Relaxed structures from a DFT study of the etch step (*O)2SiF2 + HF(g) + HF(g) → (*O)SiF3 + *OH + HF(g) (HF breaking the Si-O back bond, with a second HF as the proton's relay) on α-quartz SiO2(0001) with 9.7 F per nm²

They can include metastable forms, forms that only their symmetry keeps from distorting, and reference structures, such as a clean host or a free molecule. Many lattices were held, and may come from another functional. Learned potentials proposed many of the starting structures, and made any amorphous part.

A slab (16 F, 16 H, 70 O and 35 Si atoms), relaxed in r2SCAN+rVV10 with the first 56 atoms held:
137
Lattice="12.8783 0 0 -6.4392 11.153 0 0 0 25" pbc="T T F"
O 4.898 0.035 6
H 0.004 0.703 6.009
O 0.299 1.628 6
H 8.283 2.296 6.009
O 8.578 3.221 6
H 3.683 3.89 6.009
O 3.978 4.815 6
H -0.916 5.483 6.009
O -0.621 6.408 6
H 7.363 7.076 6.009
O 7.658 8.001 6
H 2.764 8.669 6.009
O 3.058 9.595 6
H -1.836 10.263 6.009
H 6.634 0.006 6.192
H 2.035 1.599 6.192
H 10.314 3.192 6.192
H 5.714 4.786 6.192
H 1.115 6.379 6.192
H -3.484 7.972 6.192
H 4.794 9.565 6.192
O 7.541 0.274 6.441
O 2.942 1.867 6.441
O -1.658 3.46 6.441
O 6.621 5.053 6.441
O 2.022 6.647 6.441
O -2.578 8.24 6.441
O 5.701 9.833 6.441
Si 4.106 0.968 7.098
Si -0.493 2.562 7.098
Si 7.786 4.155 7.098
Si 3.187 5.748 7.098
Si -1.413 7.341 7.098
Si 6.866 8.935 7.098
Si 2.267 10.528 7.098
O 9.677 0.513 7.697
O 5.077 2.107 7.697
O 0.478 3.7 7.697
O 8.757 5.293 7.697
O 4.157 6.887 7.697
O -0.442 8.48 7.697
O -5.042 10.073 7.697
O -0.869 1.538 8.291
O 7.41 3.131 8.291
O 2.81 4.724 8.291
O -1.789 6.317 8.291
O 6.49 7.911 8.291
O 1.891 9.504 8.291
O -2.709 11.097 8.291
Si 10.744 0.739 8.89
Si 6.144 2.333 8.89
Si 1.545 3.926 8.89
Si -3.054 5.519 8.89
Si 5.225 7.113 8.89
Si 0.625 8.706 8.89
Si -3.974 10.299 8.89
O 6.644 0.919 9.483
O 2.043 2.515 9.488
O 10.317 4.106 9.49
O 5.72 5.7 9.49
O 1.118 7.291 9.486
O -3.477 8.888 9.491
O 4.807 10.481 9.487
O 10.044 1.573 10.087
O 5.447 3.166 10.088
O 0.843 4.761 10.087
O 9.13 6.355 10.088
O 4.524 7.948 10.085
O -0.074 9.539 10.086
O -4.669 11.137 10.088
Si 1.717 1.48 10.687
Si 9.988 3.068 10.686
Si 5.397 4.663 10.687
Si 0.791 6.258 10.685
Si -3.804 7.851 10.689
Si 4.476 9.445 10.684
Si -0.127 11.037 10.681
O 4.841 0.151 11.283
O 0.248 1.744 11.299
O 8.521 3.328 11.302
O 3.929 4.922 11.304
O -0.669 6.526 11.313
O 7.603 8.107 11.294
O 3.006 9.715 11.289
O 7.399 0.079 11.861
O 2.802 1.686 11.87
O -1.801 3.261 11.866
O 6.484 4.857 11.868
O 1.888 6.452 11.857
O -2.719 8.046 11.873
O 5.562 9.632 11.866
Si 4.11 0.962 12.477
Si -0.496 2.551 12.485
Si 7.789 4.147 12.491
Si 3.196 5.753 12.481
Si -1.409 7.347 12.498
Si 6.875 8.929 12.485
Si 2.27 10.527 12.48
O 9.687 0.508 13.086
O 5.093 2.086 13.092
O 0.48 3.686 13.097
O 8.773 5.277 13.09
O 4.173 6.881 13.089
O -0.436 8.48 13.111
O -5.023 10.058 13.08
O -0.867 1.544 13.688
O 7.405 3.143 13.693
O 2.803 4.745 13.685
O -1.793 6.336 13.697
O 6.496 7.919 13.685
O 1.9 9.51 13.674
O -2.725 11.108 13.664
Si 10.803 0.646 14.238
Si 6.217 2.218 14.241
Si -2.99 5.426 14.243
Si 5.292 7.027 14.241
Si 0.705 8.61 14.244
Si 1.569 3.909 14.251
Si -3.928 10.239 14.258
F 6.813 0.812 14.614
F 10.471 4.015 14.631
F 5.85 5.61 14.643
F 1.283 7.184 14.589
F 4.931 10.385 14.634
F -3.413 8.83 14.72
F 2.133 2.507 14.757
F 10.178 1.276 15.525
F 5.573 2.827 15.531
F 0.922 4.566 15.512
F 9.247 6.033 15.532
F 4.657 7.658 15.522
F -4.65 10.957 15.453
F 0.121 9.204 15.56
H 2.609 1.956 16.395
F -2.06 10.864 16.401
H 3.947 0.415 16.849
F 3.037 1.769 17.204

A slab (16 F, 16 H, 70 O and 35 Si atoms), relaxed in r2SCAN+rVV10 with the first 56 atoms held:
137
Lattice="12.8783 0 0 -6.4392 11.153 0 0 0 25" pbc="T T F"
O 4.898 0.035 6
H 0.004 0.703 6.009
O 0.299 1.628 6
H 8.283 2.296 6.009
O 8.578 3.221 6
H 3.683 3.89 6.009
O 3.978 4.815 6
H -0.916 5.483 6.009
O -0.621 6.408 6
H 7.363 7.076 6.009
O 7.658 8.001 6
H 2.764 8.669 6.009
O 3.058 9.595 6
H -1.836 10.263 6.009
H 6.634 0.006 6.192
H 2.035 1.599 6.192
H 10.314 3.192 6.192
H 5.714 4.786 6.192
H 1.115 6.379 6.192
H -3.484 7.972 6.192
H 4.794 9.565 6.192
O 7.541 0.274 6.441
O 2.942 1.867 6.441
O -1.658 3.46 6.441
O 6.621 5.053 6.441
O 2.022 6.647 6.441
O -2.578 8.24 6.441
O 5.701 9.833 6.441
Si 4.106 0.968 7.098
Si -0.493 2.562 7.098
Si 7.786 4.155 7.098
Si 3.187 5.748 7.098
Si -1.413 7.341 7.098
Si 6.866 8.935 7.098
Si 2.267 10.528 7.098
O 9.677 0.513 7.697
O 5.077 2.107 7.697
O 0.478 3.7 7.697
O 8.757 5.293 7.697
O 4.157 6.887 7.697
O -0.442 8.48 7.697
O -5.042 10.073 7.697
O -0.869 1.538 8.291
O 7.41 3.131 8.291
O 2.81 4.724 8.291
O -1.789 6.317 8.291
O 6.49 7.911 8.291
O 1.891 9.504 8.291
O -2.709 11.097 8.291
Si 10.744 0.739 8.89
Si 6.144 2.333 8.89
Si 1.545 3.926 8.89
Si -3.054 5.519 8.89
Si 5.225 7.113 8.89
Si 0.625 8.706 8.89
Si -3.974 10.299 8.89
O 6.578 0.914 9.528
O 2.047 2.518 9.505
O 10.351 4.105 9.464
O 5.716 5.692 9.469
O 1.126 7.297 9.492
O -3.478 8.883 9.476
O 4.798 10.47 9.454
O 10.055 1.575 10.091
O 5.451 3.17 10.092
O 0.857 4.763 10.089
O 9.128 6.344 10.089
O 4.551 7.951 10.101
O -0.086 9.533 10.09
O -4.671 11.136 10.083
Si 1.706 1.471 10.689
Si 10.02 3.082 10.669
Si 5.401 4.672 10.68
Si 0.813 6.257 10.692
Si -3.796 7.847 10.679
Si 4.521 9.459 10.684
Si -0.14 11.013 10.721
O 0.249 1.74 11.309
O 8.55 3.383 11.251
O 3.939 4.925 11.309
O -0.645 6.505 11.323
O 7.617 8.093 11.293
O 3.062 9.726 11.323
O 4.846 0.067 11.429
O 6.496 4.88 11.848
O -2.669 8.047 11.815
O 5.649 9.724 11.805
O 7.412 0.063 11.87
O 2.803 1.647 11.879
O -1.779 3.273 11.857
O 1.907 6.46 11.864
Si 7.813 4.178 12.45
Si 4.079 0.951 12.531
Si -0.485 2.558 12.499
Si 3.214 5.759 12.493
Si -1.397 7.337 12.488
Si 6.954 9.016 12.455
Si 2.296 10.533 12.493
O -4.853 10.092 12.994
O 9.662 0.547 13.109
O 0.507 3.681 13.103
O 8.773 5.294 13.105
O 4.19 6.896 13.084
O -0.434 8.484 13.104
O 5.041 2.025 13.24
O 7.432 3.106 13.589
O -0.873 1.55 13.692
O 2.825 4.748 13.691
O -1.783 6.34 13.694
O 6.459 8.069 13.67
O 1.908 9.512 13.682
O -2.819 11.152 13.869
Si 1.628 3.844 14.247
Si -2.971 5.417 14.243
Si 5.316 7.106 14.22
Si 0.701 8.624 14.24
Si 10.792 0.67 14.254
Si 6.26 2.28 14.279
F -3.776 8.374 14.296
Si -4.041 9.948 14.472
F 2.213 2.434 14.646
F 10.499 3.992 14.572
F 5.952 5.714 14.603
F 1.253 7.208 14.647
F 4.865 10.388 14.636
H 4.056 0.386 14.695
F 6.84 0.883 14.716
F -5.218 10.562 15.346
F 10.18 1.313 15.542
F 5.727 3.049 15.526
F 0.998 4.462 15.537
F 4.654 7.679 15.516
F 0.076 9.275 15.52
F 9.308 5.956 15.581
F -3.039 9.886 15.833
F 4.453 0.837 16.13
H -2.334 11.132 16.386

A slab (16 F, 16 H, 70 O and 35 Si atoms), relaxed in r2SCAN+rVV10 with the first 56 atoms held:
137
Lattice="12.8783 0 0 -6.4392 11.153 0 0 0 25" pbc="T T F"
O 4.898 0.035 6
H 0.004 0.703 6.009
O 0.299 1.628 6
H 8.283 2.296 6.009
O 8.578 3.221 6
H 3.683 3.89 6.009
O 3.978 4.815 6
H -0.916 5.483 6.009
O -0.621 6.408 6
H 7.363 7.076 6.009
O 7.658 8.001 6
H 2.764 8.669 6.009
O 3.058 9.595 6
H -1.836 10.263 6.009
H 6.634 0.006 6.192
H 2.035 1.599 6.192
H 10.314 3.192 6.192
H 5.714 4.786 6.192
H 1.115 6.379 6.192
H -3.484 7.972 6.192
H 4.794 9.565 6.192
O 7.541 0.274 6.441
O 2.942 1.867 6.441
O -1.658 3.46 6.441
O 6.621 5.053 6.441
O 2.022 6.647 6.441
O -2.578 8.24 6.441
O 5.701 9.833 6.441
Si 4.106 0.968 7.098
Si -0.493 2.562 7.098
Si 7.786 4.155 7.098
Si 3.187 5.748 7.098
Si -1.413 7.341 7.098
Si 6.866 8.935 7.098
Si 2.267 10.528 7.098
O 9.677 0.513 7.697
O 5.077 2.107 7.697
O 0.478 3.7 7.697
O 8.757 5.293 7.697
O 4.157 6.887 7.697
O -0.442 8.48 7.697
O -5.042 10.073 7.697
O -0.869 1.538 8.291
O 7.41 3.131 8.291
O 2.81 4.724 8.291
O -1.789 6.317 8.291
O 6.49 7.911 8.291
O 1.891 9.504 8.291
O -2.709 11.097 8.291
Si 10.744 0.739 8.89
Si 6.144 2.333 8.89
Si 1.545 3.926 8.89
Si -3.054 5.519 8.89
Si 5.225 7.113 8.89
Si 0.625 8.706 8.89
Si -3.974 10.299 8.89
O 6.674 0.924 9.469
O 2.049 2.526 9.522
O 10.328 4.113 9.495
O 5.715 5.699 9.489
O 1.109 7.293 9.497
O -3.447 8.892 9.473
O 4.807 10.488 9.509
O 10.036 1.576 10.079
O 5.439 3.165 10.085
O 0.811 4.755 10.067
O 9.118 6.369 10.078
O 4.525 7.949 10.086
O -0.082 9.547 10.076
O -4.674 11.133 10.087
Si 1.718 1.47 10.707
Si 9.984 3.069 10.681
Si 5.375 4.661 10.682
Si 0.744 6.244 10.672
Si -3.793 7.87 10.676
Si 4.463 9.442 10.695
Si -0.133 11.05 10.662
O 4.837 0.222 11.223
O 0.239 1.731 11.304
O 8.509 3.345 11.27
O 3.901 4.931 11.282
O -0.728 6.505 11.275
O 7.625 8.212 11.264
O 2.988 9.708 11.289
O 7.374 0.07 11.866
O 2.778 1.621 11.918
O -1.818 3.243 11.876
O 6.459 4.858 11.866
O 1.808 6.406 11.874
O -2.736 8.044 11.883
O 5.531 9.607 11.904
Si 4.133 0.95 12.492
Si -0.509 2.532 12.493
Si 7.784 4.162 12.463
Si 3.128 5.71 12.471
Si -1.423 7.335 12.48
Si 6.819 8.845 12.506
Si 2.248 10.521 12.477
O 9.66 0.508 13.079
O 5.078 2.125 13.101
O 0.453 3.663 13.122
O 8.772 5.294 13.055
O 4.039 6.871 13.109
O -0.411 8.447 13.058
O -5.188 9.876 13.407
O 6.45 7.65 13.523
O -2.595 11 13.63
O 11.989 1.517 13.689
O 7.428 3.153 13.668
O 2.787 4.678 13.662
O -1.799 6.343 13.699
O 1.886 9.514 13.685
Si 10.765 0.646 14.239
Si 6.213 2.278 14.235
Si -3.01 5.439 14.225
Si 5.204 6.929 14.214
Si 0.679 8.617 14.23
Si 1.578 3.824 14.261
H -2.127 11.074 14.479
F 6.773 0.857 14.626
F 10.431 4.031 14.646
F 5.665 5.49 14.648
F 2.146 2.429 14.72
F 1.244 7.217 14.673
F 4.877 10.384 14.661
Si -4.674 9.713 14.923
F -3.346 8.887 15.036
F 10.135 1.292 15.516
F 5.624 2.929 15.527
F 0.96 4.498 15.53
F 9.201 6.073 15.491
F 4.676 7.66 15.489
F 0.011 9.271 15.485
F -4.513 11.116 15.626
F 7.158 8.968 15.823
F 4.439 0.466 16.188
H 3.524 0.623 16.281

A slab (16 F, 16 H, 70 O and 35 Si atoms), relaxed in r2SCAN+rVV10 with the first 56 atoms held:
137
Lattice="12.8783 0 0 -6.4392 11.153 0 0 0 25" pbc="T T F"
O 4.898 0.035 6
H 0.004 0.703 6.009
O 0.299 1.628 6
H 8.283 2.296 6.009
O 8.578 3.221 6
H 3.683 3.89 6.009
O 3.978 4.815 6
H -0.916 5.483 6.009
O -0.621 6.408 6
H 7.363 7.076 6.009
O 7.658 8.001 6
H 2.764 8.669 6.009
O 3.058 9.595 6
H -1.836 10.263 6.009
H 6.634 0.006 6.192
H 2.035 1.599 6.192
H 10.314 3.192 6.192
H 5.714 4.786 6.192
H 1.115 6.379 6.192
H -3.484 7.972 6.192
H 4.794 9.565 6.192
O 7.541 0.274 6.441
O 2.942 1.867 6.441
O -1.658 3.46 6.441
O 6.621 5.053 6.441
O 2.022 6.647 6.441
O -2.578 8.24 6.441
O 5.701 9.833 6.441
Si 4.106 0.968 7.098
Si -0.493 2.562 7.098
Si 7.786 4.155 7.098
Si 3.187 5.748 7.098
Si -1.413 7.341 7.098
Si 6.866 8.935 7.098
Si 2.267 10.528 7.098
O 9.677 0.513 7.697
O 5.077 2.107 7.697
O 0.478 3.7 7.697
O 8.757 5.293 7.697
O 4.157 6.887 7.697
O -0.442 8.48 7.697
O -5.042 10.073 7.697
O -0.869 1.538 8.291
O 7.41 3.131 8.291
O 2.81 4.724 8.291
O -1.789 6.317 8.291
O 6.49 7.911 8.291
O 1.891 9.504 8.291
O -2.709 11.097 8.291
Si 10.744 0.739 8.89
Si 6.144 2.333 8.89
Si 1.545 3.926 8.89
Si -3.054 5.519 8.89
Si 5.225 7.113 8.89
Si 0.625 8.706 8.89
Si -3.974 10.299 8.89
O 6.651 0.92 9.48
O 2.044 2.514 9.487
O 10.321 4.107 9.488
O 5.721 5.699 9.488
O 1.119 7.293 9.491
O -3.478 8.888 9.491
O 4.804 10.482 9.492
O 10.041 1.573 10.084
O 5.446 3.165 10.088
O 0.84 4.76 10.084
O 9.128 6.356 10.088
O 4.521 7.946 10.084
O -0.076 9.542 10.084
O -4.667 11.137 10.09
Si 1.72 1.481 10.688
Si 9.986 3.069 10.683
Si 5.392 4.663 10.685
Si 0.787 6.256 10.686
Si -3.808 7.851 10.688
Si 4.467 9.441 10.684
Si -0.121 11.041 10.679
O 4.851 0.17 11.282
O 0.252 1.746 11.302
O 8.517 3.336 11.29
O 3.922 4.925 11.295
O -0.679 6.526 11.302
O 7.6 8.114 11.294
O 2.997 9.706 11.287
O 7.402 0.078 11.862
O 2.81 1.687 11.867
O -1.805 3.259 11.865
O 6.476 4.858 11.867
O 1.876 6.442 11.866
O -2.727 8.047 11.877
O 5.547 9.623 11.873
Si 4.114 0.964 12.483
Si -0.494 2.559 12.485
Si 7.784 4.146 12.486
Si 3.185 5.736 12.485
Si -1.413 7.342 12.492
Si 6.856 8.913 12.488
Si 2.268 10.52 12.482
O 9.692 0.496 13.084
O 5.084 2.07 13.141
O 0.473 3.7 13.095
O 8.765 5.279 13.088
O 4.157 6.869 13.097
O -0.438 8.474 13.101
O -5.06 10.047 13.11
O -2.73 11.067 13.633
O -0.867 1.546 13.685
O 7.409 3.132 13.677
O 2.81 4.719 13.681
O -1.797 6.333 13.691
O 6.487 7.891 13.68
O 1.895 9.504 13.676
Si 10.806 0.647 14.236
Si 1.595 3.844 14.239
Si -2.998 5.428 14.239
Si 5.28 7.004 14.243
Si 0.695 8.607 14.242
Si -3.929 10.219 14.24
Si 6.234 2.211 14.264
F 6.858 0.811 14.614
F 2.142 2.418 14.643
F 10.457 4.017 14.636
F 5.838 5.587 14.642
F 1.265 7.184 14.608
F 4.944 10.391 14.641
F -3.407 8.827 14.741
F 10.178 1.276 15.522
F 0.976 4.469 15.531
F 9.244 6.051 15.524
F 4.661 7.643 15.529
F 0.091 9.216 15.544
F -4.609 10.93 15.481
F 5.645 2.851 15.561
F 4.617 0.245 16.293
H 2.121 1.085 16.719
H 4.083 0.789 16.841
F 2.637 1.515 17.366

A slab (16 F, 16 H, 70 O and 35 Si atoms), relaxed in r2SCAN+rVV10 with the first 56 atoms held:
137
Lattice="12.8783 0 0 -6.4392 11.153 0 0 0 25" pbc="T T F"
O 4.898 0.035 6
H 0.004 0.703 6.009
O 0.299 1.628 6
H 8.283 2.296 6.009
O 8.578 3.221 6
H 3.683 3.89 6.009
O 3.978 4.815 6
H -0.916 5.483 6.009
O -0.621 6.408 6
H 7.363 7.076 6.009
O 7.658 8.001 6
H 2.764 8.669 6.009
O 3.058 9.595 6
H -1.836 10.263 6.009
H 6.634 0.006 6.192
H 2.035 1.599 6.192
H 10.314 3.192 6.192
H 5.714 4.786 6.192
H 1.115 6.379 6.192
H -3.484 7.972 6.192
H 4.794 9.565 6.192
O 7.541 0.274 6.441
O 2.942 1.867 6.441
O -1.658 3.46 6.441
O 6.621 5.053 6.441
O 2.022 6.647 6.441
O -2.578 8.24 6.441
O 5.701 9.833 6.441
Si 4.106 0.968 7.098
Si -0.493 2.562 7.098
Si 7.786 4.155 7.098
Si 3.187 5.748 7.098
Si -1.413 7.341 7.098
Si 6.866 8.935 7.098
Si 2.267 10.528 7.098
O 9.677 0.513 7.697
O 5.077 2.107 7.697
O 0.478 3.7 7.697
O 8.757 5.293 7.697
O 4.157 6.887 7.697
O -0.442 8.48 7.697
O -5.042 10.073 7.697
O -0.869 1.538 8.291
O 7.41 3.131 8.291
O 2.81 4.724 8.291
O -1.789 6.317 8.291
O 6.49 7.911 8.291
O 1.891 9.504 8.291
O -2.709 11.097 8.291
Si 10.744 0.739 8.89
Si 6.144 2.333 8.89
Si 1.545 3.926 8.89
Si -3.054 5.519 8.89
Si 5.225 7.113 8.89
Si 0.625 8.706 8.89
Si -3.974 10.299 8.89
O 6.634 0.918 9.491
O 2.045 2.515 9.491
O 10.322 4.106 9.486
O 5.722 5.702 9.493
O 1.128 7.296 9.488
O -3.476 8.885 9.484
O 4.797 10.477 9.482
O 10.046 1.573 10.088
O 5.451 3.17 10.089
O 0.849 4.764 10.086
O 9.125 6.352 10.087
O 4.521 7.946 10.084
O -0.076 9.54 10.087
O -4.673 11.134 10.085
Si 1.715 1.476 10.687
Si 9.995 3.07 10.683
Si 5.396 4.665 10.69
Si 0.807 6.26 10.688
Si -3.807 7.851 10.681
Si 4.465 9.443 10.68
Si -0.132 11.035 10.69
O 4.842 0.142 11.31
O 0.243 1.744 11.289
O 8.528 3.337 11.296
O 3.931 4.921 11.31
O -0.659 6.531 11.305
O 7.603 8.118 11.29
O 2.998 9.708 11.293
O 7.398 0.08 11.867
O 2.798 1.664 11.873
O -1.798 3.268 11.865
O 6.487 4.861 11.871
O 1.898 6.453 11.865
O -2.715 8.042 11.858
O 5.554 9.643 11.856
Si 4.104 0.956 12.5
Si -0.486 2.559 12.481
Si 7.788 4.142 12.487
Si 3.201 5.744 12.499
Si -1.4 7.354 12.482
Si 6.868 8.945 12.473
Si 2.269 10.527 12.484
O 9.689 0.508 13.082
O 5.079 2.091 13.106
O 0.49 3.694 13.082
O 8.771 5.269 13.109
O 4.186 6.866 13.105
O -0.439 8.49 13.1
O -5.033 10.086 13.061
O -0.865 1.548 13.678
O 7.41 3.129 13.681
O 2.809 4.736 13.696
O -1.779 6.335 13.681
O 6.494 7.941 13.675
O 1.892 9.52 13.686
O -2.716 11.1 13.701
Si 10.809 0.651 14.233
Si 6.205 2.238 14.249
Si 1.598 3.844 14.243
Si -2.953 5.401 14.214
Si 0.689 8.625 14.247
Si -3.928 10.196 14.231
Si 5.296 7.055 14.26
F 6.773 0.826 14.647
F 10.503 3.998 14.62
F 1.253 7.203 14.62
F -3.378 8.758 14.57
F 4.935 10.391 14.632
F 2.157 2.432 14.655
F 5.893 5.659 14.687
F 10.176 1.287 15.514
F 5.592 2.886 15.531
F 0.947 4.483 15.513
F 9.305 6 15.542
F 4.632 7.699 15.517
F 0.073 9.244 15.541
F -4.581 10.795 15.516
H 8.151 7.111 16.179
F 7.547 7.747 16.503
H -4.075 8.788 17.288
F -3.211 9.085 17.471

A slab (16 F, 16 H, 70 O and 35 Si atoms), relaxed in r2SCAN+rVV10 with the first 56 atoms held:
137
Lattice="12.8783 0 0 -6.4392 11.153 0 0 0 25" pbc="T T F"
O 4.898 0.035 6
H 0.004 0.703 6.009
O 0.299 1.628 6
H 8.283 2.296 6.009
O 8.578 3.221 6
H 3.683 3.89 6.009
O 3.978 4.815 6
H -0.916 5.483 6.009
O -0.621 6.408 6
H 7.363 7.076 6.009
O 7.658 8.001 6
H 2.764 8.669 6.009
O 3.058 9.595 6
H -1.836 10.263 6.009
H 6.634 0.006 6.192
H 2.035 1.599 6.192
H 10.314 3.192 6.192
H 5.714 4.786 6.192
H 1.115 6.379 6.192
H -3.484 7.972 6.192
H 4.794 9.565 6.192
O 7.541 0.274 6.441
O 2.942 1.867 6.441
O -1.658 3.46 6.441
O 6.621 5.053 6.441
O 2.022 6.647 6.441
O -2.578 8.24 6.441
O 5.701 9.833 6.441
Si 4.106 0.968 7.098
Si -0.493 2.562 7.098
Si 7.786 4.155 7.098
Si 3.187 5.748 7.098
Si -1.413 7.341 7.098
Si 6.866 8.935 7.098
Si 2.267 10.528 7.098
O 9.677 0.513 7.697
O 5.077 2.107 7.697
O 0.478 3.7 7.697
O 8.757 5.293 7.697
O 4.157 6.887 7.697
O -0.442 8.48 7.697
O -5.042 10.073 7.697
O -0.869 1.538 8.291
O 7.41 3.131 8.291
O 2.81 4.724 8.291
O -1.789 6.317 8.291
O 6.49 7.911 8.291
O 1.891 9.504 8.291
O -2.709 11.097 8.291
Si 10.744 0.739 8.89
Si 6.144 2.333 8.89
Si 1.545 3.926 8.89
Si -3.054 5.519 8.89
Si 5.225 7.113 8.89
Si 0.625 8.706 8.89
Si -3.974 10.299 8.89
O 6.65 0.921 9.483
O 2.044 2.514 9.486
O 10.319 4.106 9.489
O 5.722 5.7 9.489
O 1.12 7.293 9.49
O -3.477 8.888 9.492
O 4.803 10.481 9.491
O 10.042 1.573 10.085
O 5.446 3.166 10.088
O 0.842 4.76 10.085
O 9.128 6.355 10.088
O 4.52 7.946 10.084
O -0.074 9.542 10.085
O -4.669 11.136 10.089
Si 1.718 1.481 10.686
Si 9.985 3.069 10.684
Si 5.393 4.663 10.686
Si 0.789 6.256 10.686
Si -3.807 7.851 10.688
Si 4.467 9.442 10.684
Si -0.122 11.041 10.681
O 4.849 0.165 11.284
O 0.25 1.748 11.297
O 8.517 3.334 11.293
O 3.924 4.926 11.295
O -0.677 6.527 11.301
O 7.599 8.112 11.292
O 2.999 9.71 11.292
O 7.401 0.078 11.865
O 2.807 1.685 11.865
O -1.806 3.259 11.867
O 6.477 4.857 11.869
O 1.878 6.444 11.866
O -2.728 8.045 11.878
O 5.549 9.624 11.871
Si 4.112 0.965 12.481
Si -0.494 2.559 12.483
Si 7.783 4.143 12.489
Si 3.187 5.738 12.484
Si -1.413 7.341 12.492
Si 6.858 8.914 12.485
Si 2.267 10.52 12.487
O 9.689 0.495 13.096
O 5.084 2.075 13.13
O 0.473 3.7 13.093
O 8.765 5.275 13.092
O 4.159 6.869 13.099
O -0.441 8.475 13.103
O -5.054 10.048 13.101
O -2.73 11.076 13.64
O -0.863 1.542 13.681
O 7.407 3.131 13.682
O 2.809 4.72 13.679
O -1.794 6.328 13.688
O 6.489 7.895 13.679
O 1.892 9.503 13.679
Si 10.813 0.643 14.238
Si 1.594 3.845 14.238
Si -2.992 5.422 14.239
Si 5.284 7.005 14.243
Si 0.691 8.608 14.244
Si -3.931 10.224 14.239
Si 6.225 2.213 14.262
F 6.839 0.812 14.621
F 2.141 2.418 14.643
F 10.463 4.011 14.633
F 5.845 5.589 14.64
F 1.259 7.184 14.611
F 4.952 10.386 14.637
F -3.408 8.833 14.743
F 10.2 1.271 15.532
F 0.975 4.469 15.529
F 9.257 6.044 15.528
F 4.667 7.643 15.53
F 0.086 9.217 15.546
F -4.624 10.933 15.473
F 5.626 2.854 15.555
F 4.577 0.225 16.326
H 2.074 1.1 16.727
H 4.034 0.768 16.866
F 2.595 1.507 17.386

A slab (16 F, 16 H, 70 O and 35 Si atoms), relaxed in r2SCAN+rVV10 with the first 56 atoms held:
137
Lattice="12.8783 0 0 -6.4392 11.153 0 0 0 25" pbc="T T F"
O 4.898 0.035 6
H 0.004 0.703 6.009
O 0.299 1.628 6
H 8.283 2.296 6.009
O 8.578 3.221 6
H 3.683 3.89 6.009
O 3.978 4.815 6
H -0.916 5.483 6.009
O -0.621 6.408 6
H 7.363 7.076 6.009
O 7.658 8.001 6
H 2.764 8.669 6.009
O 3.058 9.595 6
H -1.836 10.263 6.009
H 6.634 0.006 6.192
H 2.035 1.599 6.192
H 10.314 3.192 6.192
H 5.714 4.786 6.192
H 1.115 6.379 6.192
H -3.484 7.972 6.192
H 4.794 9.565 6.192
O 7.541 0.274 6.441
O 2.942 1.867 6.441
O -1.658 3.46 6.441
O 6.621 5.053 6.441
O 2.022 6.647 6.441
O -2.578 8.24 6.441
O 5.701 9.833 6.441
Si 4.106 0.968 7.098
Si -0.493 2.562 7.098
Si 7.786 4.155 7.098
Si 3.187 5.748 7.098
Si -1.413 7.341 7.098
Si 6.866 8.935 7.098
Si 2.267 10.528 7.098
O 9.677 0.513 7.697
O 5.077 2.107 7.697
O 0.478 3.7 7.697
O 8.757 5.293 7.697
O 4.157 6.887 7.697
O -0.442 8.48 7.697
O -5.042 10.073 7.697
O -0.869 1.538 8.291
O 7.41 3.131 8.291
O 2.81 4.724 8.291
O -1.789 6.317 8.291
O 6.49 7.911 8.291
O 1.891 9.504 8.291
O -2.709 11.097 8.291
Si 10.744 0.739 8.89
Si 6.144 2.333 8.89
Si 1.545 3.926 8.89
Si -3.054 5.519 8.89
Si 5.225 7.113 8.89
Si 0.625 8.706 8.89
Si -3.974 10.299 8.89
O 6.653 0.92 9.476
O 2.043 2.515 9.49
O 10.317 4.106 9.491
O 5.72 5.699 9.49
O 1.118 7.292 9.488
O -3.478 8.888 9.491
O 4.806 10.482 9.492
O 10.041 1.573 10.085
O 5.447 3.165 10.089
O 0.84 4.76 10.085
O 9.128 6.356 10.087
O 4.522 7.947 10.084
O -0.075 9.541 10.084
O -4.667 11.138 10.089
Si 1.717 1.481 10.689
Si 9.983 3.068 10.685
Si 5.395 4.662 10.687
Si 0.787 6.257 10.684
Si -3.808 7.851 10.689
Si 4.472 9.443 10.685
Si -0.122 11.041 10.674
O 4.845 0.17 11.266
O 0.248 1.745 11.301
O 8.516 3.33 11.299
O 3.925 4.922 11.3
O -0.677 6.525 11.305
O 7.6 8.112 11.296
O 3.002 9.711 11.288
O 7.398 0.079 11.86
O 2.801 1.686 11.874
O -1.807 3.258 11.867
O 6.479 4.857 11.869
O 1.878 6.444 11.862
O -2.724 8.046 11.874
O 5.554 9.626 11.872
Si 4.114 0.959 12.472
Si -0.5 2.552 12.486
Si 7.783 4.144 12.493
Si 3.189 5.744 12.481
Si -1.413 7.344 12.494
Si 6.864 8.92 12.491
Si 2.267 10.524 12.479
O 9.687 0.503 13.084
O 5.088 2.071 13.117
O 0.471 3.692 13.097
O 8.766 5.275 13.094
O 4.159 6.875 13.095
O -0.438 8.476 13.103
O -5.045 10.049 13.106
O -2.718 11.069 13.629
O -0.869 1.543 13.688
O 7.402 3.135 13.689
O 2.803 4.728 13.681
O -1.795 6.331 13.691
O 6.489 7.898 13.682
O 1.896 9.508 13.673
Si 10.8 0.645 14.238
Si 1.569 3.892 14.246
Si -2.995 5.428 14.244
Si 5.28 7.014 14.244
Si 0.699 8.608 14.24
Si -3.92 10.225 14.25
Si 6.226 2.202 14.253
F 6.846 0.8 14.602
F 10.464 4.018 14.638
F 5.831 5.595 14.644
F 1.275 7.183 14.593
F 4.93 10.386 14.637
F 2.115 2.478 14.733
F -3.398 8.824 14.728
F 10.171 1.276 15.522
F 0.937 4.543 15.518
F 9.247 6.048 15.53
F 4.653 7.653 15.525
F -4.589 10.953 15.471
F 5.61 2.815 15.552
F 0.104 9.205 15.551
F 4.567 0.067 16.32
H 2.415 1.865 16.468
H 4.049 0.664 16.827
F 2.885 1.794 17.27
